Relaxed surfaces of GeSe (R3m)

Miller indices refer to the conventional cell with roughly a = 3.9 Å, c = 10.5 Å. A slab's termination, or an adsorbate's site, needn't be the most stable one. Unless it was free, the lattice is the bulk crystal's, which may come from another functional.

A (01-12) slab (5 Ge and 5 Se atoms), relaxed in r2SCAN with the first 2 atoms held:
10
Lattice="3.9142 0 0 0 4.2437 0 0 0 25.6242" pbc="T T F"
Ge 0 2.798 12.688
Se 1.957 1.069 12.936
Se 1.957 0.995 7.305
Ge 0 2.65 7.301
Ge 1.957 0.63 9.938
Se 0 3.085 9.897
Se 0 3.241 15.805
Ge 1.957 0.766 15.87
Ge 0 2.847 18.373
Se 1.957 1.166 18.454

A (11-20) slab (16 Ge and 16 Se atoms), relaxed in r2SCAN with the first 12 atoms held:
32
Lattice="5.7732 0 0 -0.9311 8.4362 0 0 0 29.557" pbc="T T F"
Ge 4.245 0.107 12.821
Se 1.182 3.961 12.821
Ge 3.78 4.325 12.821
Se 0.716 8.179 12.821
Se 4.301 1.852 14.778
Ge 1.126 2.216 14.778
Se 3.836 6.07 14.778
Ge 0.66 6.434 14.778
Ge 4.245 0.107 16.736
Se 1.182 3.961 16.736
Ge 3.78 4.325 16.736
Se 0.716 8.179 16.736
Se 3.884 5.985 7.076
Ge 0.639 5.985 7.205
Se 1.065 4.012 8.809
Ge 3.481 7.888 8.847
Ge 3.597 4.253 8.902
Se 0.943 7.901 8.865
Se 3.816 6.126 10.81
Se 4.339 1.809 10.929
Ge 1.013 2.226 10.866
Ge 0.714 6.327 10.899
Se 3.873 6.027 18.628
Se 4.282 1.908 18.747
Ge 1.179 2.108 18.658
Ge 0.547 6.444 18.691
Ge 4.063 0.035 20.655
Se 1.409 3.683 20.692
Ge 3.946 3.67 20.71
Se 0.6 8.23 20.748
Ge 1.104 1.767 22.352
Se 4.35 1.767 22.481

A (01-15) slab (9 Ge and 9 Se atoms), relaxed in r2SCAN with the first 6 atoms held:
18
Lattice="3.9142 0 0 1.9571 6.6949 0 0 0 28.967" pbc="T T F"
Se 3.914 2.625 12.406
Ge 1.957 4.293 12.923
Se 3.914 6.459 14.225
Ge 3.914 1.432 14.742
Se 1.957 3.599 16.044
Ge 3.914 5.266 16.561
Se 3.914 4.447 7.12
Ge 1.957 5.998 7.718
Se 1.957 1.681 8.739
Ge 3.914 3.265 9.358
Se 1.957 5.528 10.351
Ge 1.957 0.482 10.974
Se 3.914 0.74 18.107
Ge 1.957 2.391 18.691
Se 3.914 4.596 19.614
Ge 1.957 6.204 20.301
Se 1.957 1.819 21.398
Ge 3.914 3.408 21.904

A (02-21) slab (18 Ge and 18 Se atoms), relaxed in r2SCAN with the first 16 atoms held:
36
Lattice="7.5309 0 0 2.0345 7.5595 0 0 0 28.969" pbc="T T F"
Se 1.509 3.647 11.208
Se 2.526 7.427 11.208
Ge 6.205 2.384 11.973
Ge 7.222 6.163 11.973
Se 4.257 0.881 12.882
Se 5.274 4.661 12.882
Ge 2.44 3.397 13.647
Ge 3.457 7.177 13.647
Se 8.022 1.894 14.557
Se 9.04 5.674 14.557
Ge 5.188 0.631 15.322
Ge 6.205 4.41 15.322
Se 4.257 2.908 16.231
Se 5.274 6.688 16.231
Ge 1.422 1.644 16.996
Ge 2.44 5.424 16.996
Ge 4.875 6.747 7.306
Se 1.835 1.388 7.93
Se 2.877 5.377 7.913
Ge 7.257 0.039 8.67
Ge 7.346 4.039 8.976
Se 6.394 6.352 9.514
Se 5.361 2.69 9.573
Ge 3.757 4.958 10.304
Ge 2.509 1.332 10.419
Se 7.031 0.15 17.888
Se 7.978 3.942 17.86
Ge 5.086 2.551 18.731
Ge 6.23 6.517 18.873
Se 4.388 4.838 19.626
Se 3.018 1.125 19.684
Ge 0.595 0.139 20.2
Ge 1.255 3.792 20.387
Se 6.993 2.184 21.214
Se 7.658 5.904 21.252
Ge 5.741 4.446 21.774
